Relaxed structures: P-6m2 MoP(10-11) on P63/mmc Ru(10-10)

5 cells of MoP(10-11) on 6 of Ru(10-10), with [10-1-2] along [0001]; the film is strained by +0.8% and +0.3% in the plane and −0.1% along its normal. The learned potential PET-MAD placed the film on the substrate, for up to three pairs of terminations. DFT then relaxed up to 6 Å on each side of the interface, with the rest of the substrate held and the rest of the film rigid, and the same atoms of each slab alone.

The interface (30 Mo, 30 P and 60 Ru atoms), relaxed in r2SCAN+rVV10:
120
Lattice="0 8.5338 0 -8.0975 -4.2669 0 0 0 35.84" pbc="T T F"
Ru -8.097 -1.071 6.655
Ru -5.397 -1.071 6.655
Ru -2.698 -1.071 6.655
Ru -8.097 3.196 6.655
Ru -5.397 3.196 6.655
Ru -2.698 3.196 6.655
Ru -6.746 -3.204 7.316
Ru -6.746 1.063 7.316
Ru -4.047 1.063 7.316
Ru -1.348 1.063 7.316
Ru -4.047 5.33 7.316
Ru -1.348 5.33 7.316
Ru -6.749 -1.068 8.84
Ru -4.05 -1.068 8.84
Ru -6.749 3.199 8.84
Ru -4.05 3.199 8.84
Ru -1.35 3.199 8.84
Ru -1.35 7.466 8.84
Ru -5.399 1.065 9.61
Ru -2.699 1.065 9.61
Ru 0 1.065 9.61
Ru -5.399 5.332 9.61
Ru -2.699 5.332 9.61
Ru 0 5.332 9.61
Ru -5.399 -1.067 11.194
Ru -2.7 -1.067 11.194
Ru -5.399 3.2 11.194
Ru -2.7 3.2 11.194
Ru -0.001 3.2 11.194
Ru -0.001 7.466 11.194
Ru -6.748 -3.192 11.951
Ru -6.749 1.059 11.964
Ru -4.055 1.065 11.964
Ru -1.35 1.074 11.956
Ru -4.048 5.339 11.957
Ru -1.345 5.331 11.965
Ru -4.04 -1.056 13.54
Ru -6.751 3.184 13.507
Ru -4.072 3.2 13.518
Ru -1.365 3.207 13.538
Ru -1.334 7.468 13.515
Ru -6.75 -1.054 13.551
Ru -8.087 -3.189 14.281
Ru -5.398 1.037 14.332
Ru -2.695 1.056 14.278
Ru -5.414 5.344 14.282
Ru -2.709 5.326 14.284
Ru -0.007 5.308 14.332
Ru -5.402 3.183 15.748
Ru -0.001 7.452 15.749
Ru -2.699 -1.067 15.808
Ru -2.7 3.197 15.803
Ru -5.4 -1.067 15.947
Ru -0.001 3.202 15.953
Ru -1.331 1.071 16.527
Ru -4.07 5.35 16.53
Ru -6.747 -3.241 16.57
Ru -3.998 1.105 16.603
Ru -1.402 5.373 16.601
Ru -6.748 1.132 16.701
Mo -6.75 -1.087 18.41
Mo -3.61 -1.087 18.38
Mo -5.11 3.236 18.36
Mo -1.792 3.18 18.375
Mo -0.299 7.505 18.363
P -5.175 0.73 18.602
P -0.234 4.995 18.605
P -1.952 0.685 18.685
P -3.457 4.947 18.685
P -6.755 -3.557 18.798
Mo -6.758 1.383 20.439
Mo -3.535 1.381 20.437
Mo -1.879 5.648 20.436
Mo -0.296 1.369 20.468
Mo -5.115 5.635 20.469
P -6.753 -1.069 20.817
P -3.509 -1.062 20.799
P -5.139 3.195 20.802
P -1.901 3.199 20.793
P -0.272 7.464 20.806
Mo -5.128 -0.481 22.547
Mo -1.892 -0.488 22.549
Mo -3.52 3.781 22.547
Mo -0.285 3.785 22.546
Mo -6.753 3.774 22.556
P -6.757 1.336 22.878
P -3.514 1.341 22.878
P -0.275 1.336 22.89
P -5.136 5.605 22.891
P -1.9 5.61 22.879
Mo -6.757 -2.339 24.63
Mo -5.138 1.927 24.63
Mo -1.899 1.927 24.63
Mo -3.518 6.194 24.63
Mo -0.279 6.194 24.63
P -5.139 -0.515 24.988
P -1.9 -0.515 24.988
P -6.759 3.752 24.988
P -3.52 3.752 24.988
P -0.281 3.752 24.988
Mo -6.758 0.091 26.715
Mo -3.519 0.091 26.715
Mo -0.28 0.091 26.715
Mo -5.138 4.358 26.715
Mo -1.899 4.358 26.715
P -6.759 -2.327 27.074
P -5.139 1.94 27.074
P -1.9 1.94 27.074
P -3.52 6.207 27.074
P -0.281 6.207 27.074
Mo -5.139 -1.68 28.7
Mo -6.758 2.587 28.7
Mo -3.519 2.587 28.7
Mo -0.28 2.587 28.7
Mo -1.9 6.854 28.7
P -6.758 0.121 29.205
P -3.519 0.121 29.205
P -0.28 0.121 29.205
P -5.139 4.388 29.205
P -1.9 4.388 29.205

The strained slab of P-6m2 MoP(10-11) alone (30 Mo and 30 P atoms), relaxed in r2SCAN+rVV10:
60
Lattice="0 8.5338 0 -8.0975 -4.2669 0 0 0 24" pbc="T T F"
P -5.136 0.691 6.642
P -1.897 0.691 6.642
P -6.756 4.958 6.642
P -3.517 4.958 6.642
P -0.278 4.958 6.642
Mo -6.751 -1.122 6.659
Mo -3.512 -1.122 6.659
Mo -5.131 3.145 6.659
Mo -1.892 3.145 6.659
Mo -0.273 7.412 6.659
Mo -6.755 1.355 8.59
Mo -3.516 1.355 8.59
Mo -0.277 1.355 8.59
Mo -5.135 5.622 8.59
Mo -1.896 5.622 8.59
P -6.751 -1.099 8.949
P -3.512 -1.099 8.949
P -5.131 3.168 8.949
P -1.892 3.168 8.949
P -0.273 7.435 8.949
Mo -5.135 -0.489 10.688
Mo -1.896 -0.489 10.688
Mo -6.754 3.778 10.688
Mo -3.515 3.778 10.688
Mo -0.276 3.778 10.688
P -6.753 1.337 11.01
P -3.514 1.337 11.01
P -0.275 1.337 11.01
P -5.134 5.604 11.01
P -1.895 5.604 11.01
Mo -6.756 -2.333 12.766
Mo -5.136 1.934 12.766
Mo -1.897 1.933 12.766
Mo -3.517 6.2 12.766
Mo -0.278 6.2 12.766
P -5.138 -0.509 13.124
P -1.899 -0.509 13.124
P -6.758 3.758 13.124
P -3.519 3.758 13.124
P -0.28 3.758 13.124
Mo -6.757 0.097 14.851
Mo -3.518 0.097 14.851
Mo -0.279 0.097 14.851
Mo -5.137 4.364 14.851
Mo -1.898 4.364 14.851
P -6.758 -2.321 15.21
P -5.138 1.946 15.21
P -1.899 1.946 15.21
P -3.519 6.212 15.21
P -0.28 6.213 15.21
Mo -5.138 -1.673 16.836
Mo -6.757 2.593 16.836
Mo -3.518 2.593 16.836
Mo -0.279 2.593 16.836
Mo -1.899 6.86 16.836
P -6.757 0.127 17.341
P -3.518 0.127 17.341
P -0.279 0.127 17.341
P -5.138 4.394 17.341
P -1.899 4.394 17.341
